Relaxed crystal structures

Mg(OH)F (Pnma), relaxed in HSE06:
{"group": "Pnma", "cell": {"a": 10.122, "b": 3.092, "c": 4.662}, "sites": [["Mg", "4c", 0.1322, 0.25, 0.0091], ["O", "4c", 0.4518, 0.25, 0.2867], ["H", "4c", 0.4338, 0.25, 0.0849], ["F", "4c", 0.2928, 0.25, 0.7496]]}

NaMg(SO4)F·2H2O (P21/m), relaxed in HSE06:
{"group": "P2_1/m", "cell": {"a": 5.757, "b": 7.238, "c": 7.196, "beta": 112.32}, "sites": [["Na", "2e", 0.3607, 0.25, 0.7966], ["Mg", "2a", 0, 0, 0], ["H", "4f", 0.3006, 0.5917, 0.372], ["H", "4f", 0.4269, 0.0707, 0.3032], ["S", "2e", 0.8496, 0.25, 0.3072], ["O", "2e", 0.1014, 0.25, 0.46], ["O", "2e", 0.6597, 0.25, 0.4035], ["O", "4f", 0.1971, 0.584, 0.8221], ["O", "4f", 0.3288, 0.5422, 0.2569], ["F", "2e", 0.1118, 0.25, 0.9769]]}

Cu2MgSiSe4 (I-42m), relaxed in HSE06:
{"group": "I-42m", "cell": {"a": 5.695, "c": 10.968}, "sites": [["Mg", "2a", 0, 0, 0], ["Si", "2b", 0, 0, 0.5], ["Cu", "4d", 0, 0.5, 0.25], ["Se", "8i", 0.2731, 0.2731, 0.1261]]}
